Relaxed surfaces of C6CsTe2Sc (P21/m)

Miller indices refer to the conventional cell with roughly a = 7.4 Å, b = 4.3 Å, c = 15.1 Å, beta = 99.4°. A slab's termination, or an adsorbate's site, needn't be the most stable one. Unless it was free, the lattice is the bulk crystal's, which may come from another functional.

A (001) slab (12 C, 2 Cs, 2 Sc and 4 Te atoms), relaxed in r2SCAN+rVV10 with the first 4 atoms held:
20
Lattice="4.2613 0 0 0 7.3551 0 0 0 28.0535" pbc="T T F"
Te 3.196 2.917 13.964
Te 1.065 6.722 14.081
Sc 1.065 4.165 15.595
Sc 3.196 0.572 15.721
C 0.356 0.492 8.198
C 1.774 0.492 8.198
C 2.487 1.717 8.205
C 3.905 1.717 8.205
C 0.356 2.941 8.203
C 1.774 2.941 8.203
C 2.487 4.166 8.19
C 3.905 4.166 8.19
C 0.356 5.394 8.181
C 1.775 5.394 8.181
C 2.487 6.622 8.181
C 3.905 6.622 8.181
Cs 3.196 5.521 11.442
Te 3.196 5.365 17.244
Te 1.065 1.822 17.364
Cs 1.065 6.574 19.734

A (21-1) slab (48 C, 8 Cs, 8 Sc and 16 Te atoms), relaxed in r2SCAN+rVV10:
80
Lattice="11.2576 0 0 -4.9369 14.907 0 0 0 27.302" pbc="T T F"
Cs 7.874 0.631 6.355
Te 7.613 8.605 8.106
C 2.831 0.388 8.444
C 5.595 0.431 8.453
C 0.212 0.327 8.781
C 4.127 0.277 8.856
Te 2.544 6.535 9.05
C 8.946 0.277 9.138
C 1.569 0.322 9.162
Te 0.653 8.579 9.229
Sc 5.355 7.646 9.368
C 6.388 0.275 9.624
C 10.325 0.287 9.621
Cs 7.09 11.929 9.789
C 7.87 0.302 10.033
C 4.164 0.048 10.291
Cs 4.196 3.254 10.427
Sc -2.166 7.588 10.351
C 1.745 0.213 10.625
C 5.482 0.096 10.727
Te 6.801 5.862 10.918
C 3.064 0.087 11.135
C 10.572 0.286 11.058
Te 4.374 9.441 11.188
C 0.649 0.225 11.533
C 8.14 0.339 11.487
Sc 1.937 7.708 11.752
C 9.487 0.338 11.981
Te -0.463 5.995 12.039
C 5.759 0.203 12.07
Te -2.844 9.394 12.387
C 3.324 0.135 12.527
C 7.114 0.349 12.475
C 0.905 0.177 12.952
C 4.67 0.22 12.969
Sc 5.996 7.789 13.09
Cs 3.489 12.175 13.319
C 2.236 0.163 13.441
C 9.763 0.351 13.407
Te 3.616 6.05 13.437
C 11.105 0.248 13.895
C 7.375 0.435 13.861
Te 1.058 9.456 13.865
Cs 1.185 3.331 13.983
Sc -1.322 7.716 14.212
C 4.941 0.379 14.333
C 8.706 0.422 14.35
C 2.497 0.25 14.827
C 6.287 0.464 14.775
Te 7.518 6.112 14.915
C 3.852 0.395 15.232
C 0.124 0.261 15.321
Te 5.137 9.511 15.263
Sc 2.737 7.798 15.55
C 1.471 0.26 15.815
C 8.961 0.374 15.769
Te 0.3 6.065 16.114
C 10.297 0.313 16.245
C 6.547 0.512 16.167
Te -2.127 9.644 16.384
C 4.129 0.503 16.575
C 7.866 0.386 16.677
Cs 0.478 12.252 16.875
C 5.447 0.551 17.011
Sc 6.84 7.918 16.951
C 1.741 0.296 17.269
Cs 8.841 3.577 17.513
C 3.223 0.324 17.678
C 10.543 0.312 17.681
Sc -0.681 7.86 17.934
C 8.042 0.277 18.14
Te 4.021 6.927 18.073
C 0.665 0.322 18.165
Te 2.13 8.971 18.252
C 5.484 0.322 18.446
C 9.399 0.272 18.521
C 4.016 0.168 18.849
C 6.78 0.211 18.858
Te 8.319 6.901 19.196
Cs -3.2 14.875 20.947

A (213) slab (60 C, 10 Cs, 10 Sc and 20 Te atoms), relaxed in r2SCAN+rVV10 with the first 38 atoms held:
100
Lattice="11.2576 0 0 -3.2902 18.1214 0 0 0 27.9211" pbc="T T F"
C 1.756 2.228 11.85
C 5.509 2.262 11.873
C 3.095 1.972 12.236
C 10.599 1.972 12.237
Sc -0.399 11.079 12.308
C 0.681 1.699 12.612
C 8.185 1.733 12.636
Cs 0.324 15.863 12.68
Te 1.133 8.623 12.764
Te 2.029 12.674 12.87
C 9.524 1.443 12.999
C 5.771 1.476 13.022
Cs 2.837 5.434 12.954
Sc 3.561 10.218 13.327
C 3.357 1.204 13.398
C 7.111 1.204 13.398
C 0.944 0.913 13.761
C 4.697 0.947 13.784
Te 5.962 11.839 13.868
C 9.787 0.641 14.137
Te 5.232 7.871 14.053
C 2.282 0.675 14.16
C 7.373 0.384 14.523
C 11.126 0.384 14.523
Sc 7.632 9.491 14.595
C 4.959 0.145 14.922
C 8.712 0.111 14.899
Cs 8.356 14.275 14.967
Te 9.165 7.035 15.051
Cs -0.389 3.846 15.241
Te -1.197 11.086 15.157
C -0.745 18.01 15.309
C 3.008 17.976 15.286
Sc 0.335 8.63 15.613
C -3.159 17.737 15.685
C 0.594 17.737 15.685
C 5.685 17.447 16.048
C -1.82 17.481 16.071
Te 7.31 12.713 8.359
C 1.239 5.134 8.989
C 4.006 5.107 9.028
Cs -0.401 7.685 9.033
Cs 6.177 7.397 9.07
C 2.535 4.741 9.21
C 9.9 4.844 9.228
Sc -1.087 13.4 9.222
Te 1.215 15.022 9.191
Te 0.424 11.13 9.368
C -0.01 4.532 9.475
C 7.368 4.538 9.453
C 4.807 4.171 9.738
Cs 3.875 17.788 9.661
C 8.746 4.221 9.782
Te 5.497 14.119 9.959
C 2.578 3.599 10.093
C 6.28 3.906 10.061
Sc 2.736 12.669 10.176
C 3.892 3.3 10.425
C 0.163 3.469 10.459
Te 4.304 10.295 10.459
C 1.484 3.067 10.754
C 8.991 3.226 10.818
C 6.549 2.922 11.14
C 10.331 2.882 11.151
Sc 6.782 11.659 11.197
C 4.17 2.472 11.49
C 7.903 2.625 11.524
Te 8.48 9.42 11.673
Te -2.109 13.444 11.731
Te 2.045 6.265 16.19
Te 2.713 10.289 16.249
C 3.291 17.084 16.397
C 7.023 17.237 16.431
Sc 4.411 8.051 16.724
C 0.862 16.827 16.77
C 4.644 16.787 16.781
C 2.203 16.484 17.103
C -1.548 16.643 17.167
Te 6.89 9.414 17.462
C -0.228 16.24 17.462
C 7.301 16.409 17.496
Sc 8.458 7.041 17.745
C -2.642 16.11 17.828
C 4.913 15.804 17.86
Te 5.697 5.59 17.962
C 2.447 15.488 18.139
C 6.386 15.538 18.183
Cs 7.319 1.921 18.26
C -0.054 15.177 18.446
C 3.826 15.171 18.468
Te -0.488 8.58 18.553
Te 9.979 4.688 18.73
Sc 1.022 6.309 18.699
C 1.294 14.865 18.693
C -2.599 14.968 18.711
Cs 0.337 12.024 18.888
Cs 5.017 12.312 18.851
C -1.303 14.575 18.932
C 7.187 14.603 18.893
Te 3.884 6.996 19.562

A (10-2) slab (24 C, 4 Cs, 4 Sc and 8 Te atoms), relaxed in r2SCAN+rVV10 with the first 16 atoms held:
40
Lattice="4.2613 0 0 0 19.1777 0 0 0 26.8271" pbc="T T F"
Te 1.065 6.301 11.919
Sc 3.196 8.354 11.979
C 2.486 17.998 11.97
C 3.906 17.998 11.97
Te 1.065 10.386 12.078
Cs 3.196 13.181 12.807
C 0.355 17.233 12.928
C 1.775 17.233 12.928
C 2.486 16.485 13.899
C 3.906 16.485 13.899
Cs 1.065 1.359 14.02
Te 3.196 4.154 14.749
Sc 1.065 6.186 14.848
Te 3.196 8.239 14.908
C 0.355 15.719 14.857
C 1.775 15.719 14.857
Cs 1.065 5.529 8.392
C 2.564 2.427 8.729
C 3.828 2.427 8.729
Te 3.196 8.587 9.011
Te 3.196 12.529 9.072
Sc 1.065 10.641 9.285
C 0.367 1.526 9.458
C 1.764 1.526 9.458
C 2.486 0.585 10.249
C 3.906 0.585 10.249
C 0.358 18.848 11.076
C 1.773 18.848 11.076
C 2.488 14.87 15.751
C 3.904 14.87 15.751
C 0.355 13.955 16.578
C 1.775 13.955 16.578
C 2.497 13.015 17.369
C 3.895 13.015 17.369
Sc 3.196 3.899 17.542
Te 1.065 2.012 17.755
Te 1.065 5.953 17.816
C 0.433 12.113 18.098
C 1.697 12.113 18.098
Cs 3.196 9.011 18.435

A (110) slab (36 C, 6 Cs, 6 Sc and 12 Te atoms), relaxed in r2SCAN+rVV10 with the first 26 atoms held:
60
Lattice="8.5004 0 0 -2.2658 14.9432 0 0 0 27.9065" pbc="T T F"
C -1.914 14.905 11.867
C -0.497 14.915 11.867
C 2.336 14.874 11.864
C 3.754 14.864 11.863
Te 3.058 5.679 12.297
Te 7.418 5.79 12.371
Cs -1.217 11.557 12.801
C 0.208 14.797 13.091
C 1.625 14.766 13.088
C 4.458 14.766 13.089
C 5.875 14.797 13.091
Cs 5.315 3.062 13.379
Te 5.18 8.829 13.809
Te 1.04 8.941 13.883
C 2.329 14.648 14.312
C -1.921 14.699 14.317
C -0.504 14.689 14.315
C 3.746 14.658 14.313
Sc 3.07 7.087 14.9
Sc 7.393 7.209 14.953
C 0.2 14.55 15.537
C 1.617 14.54 15.536
C 4.451 14.581 15.54
C 5.868 14.591 15.54
Te 0.922 5.355 15.97
Te 5.282 5.466 16.044
C 2.553 0.178 8.239
C 3.817 0.166 8.243
C 8.067 0.218 8.248
C 6.809 0.204 8.254
Cs 1.256 11.486 8.434
C 0.361 0.12 9.401
C 1.761 0.11 9.401
C 4.612 0.103 9.401
C 6.009 0.113 9.402
Te 3.122 8.546 9.728
Cs 0.968 3.518 9.941
Te -1.128 9.013 10.065
C 2.478 0.037 10.632
C 3.895 0.027 10.632
C 6.727 0.029 10.632
C 8.144 0.039 10.632
Sc 5.241 7.544 11.335
Sc 1.009 7.662 11.4
Cs 4.958 11.476 16.744
C -1.917 14.537 16.773
C -0.517 14.503 16.77
C 2.335 14.505 16.77
C 3.732 14.549 16.773
Te -1.125 8.859 17.423
Te 2.974 8.61 17.6
C 0.272 14.472 17.936
C 1.535 14.462 17.921
C 4.526 14.547 17.936
C 5.797 14.545 17.948
Sc 0.663 6.874 18.286
Sc 5.547 6.906 18.35
Cs 0.996 2.521 18.742
Te 7.37 5.536 19.917
Te 3.102 7.01 19.879

A (100) slab (24 C, 4 Cs, 4 Sc and 8 Te atoms), relaxed in r2SCAN+rVV10:
40
Lattice="4.2613 0 0 0 15.114 0 0 0 30.3736" pbc="T T F"
Te 3.196 8.261 8.257
C 2.569 14.69 8.585
C 3.823 14.69 8.585
C 0.366 14.839 9.723
C 1.764 14.839 9.723
Cs 3.196 11.532 9.81
Sc 1.065 7.497 9.965
C 2.486 15 10.946
C 3.906 15 10.946
Te 3.196 5.921 11.257
Te 1.065 9.447 12.052
C 0.358 0.06 12.167
C 1.773 0.06 12.167
Cs 1.065 3.498 12.836
C 2.486 0.269 13.379
C 3.906 0.269 13.379
Sc 3.196 7.905 13.443
C 0.356 0.505 14.585
C 1.775 0.505 14.585
Te 1.065 6.452 14.873
Te 3.196 9.936 15.5
C 2.487 0.769 15.789
C 3.905 0.769 15.789
Sc 1.065 8.483 16.93
C 0.356 1.006 16.994
C 1.775 1.006 16.994
Cs 3.196 12.891 17.538
C 2.488 1.214 18.206
C 3.904 1.214 18.206
Te 3.196 6.942 18.322
Te 1.065 10.468 19.117
C 0.355 1.388 19.428
C 1.775 1.388 19.428
Sc 3.196 8.891 20.409
Cs 1.065 4.856 20.563
C 2.497 1.549 20.65
C 3.895 1.549 20.65
C 0.438 1.698 21.789
C 1.692 1.698 21.789
Te 1.065 8.127 22.116
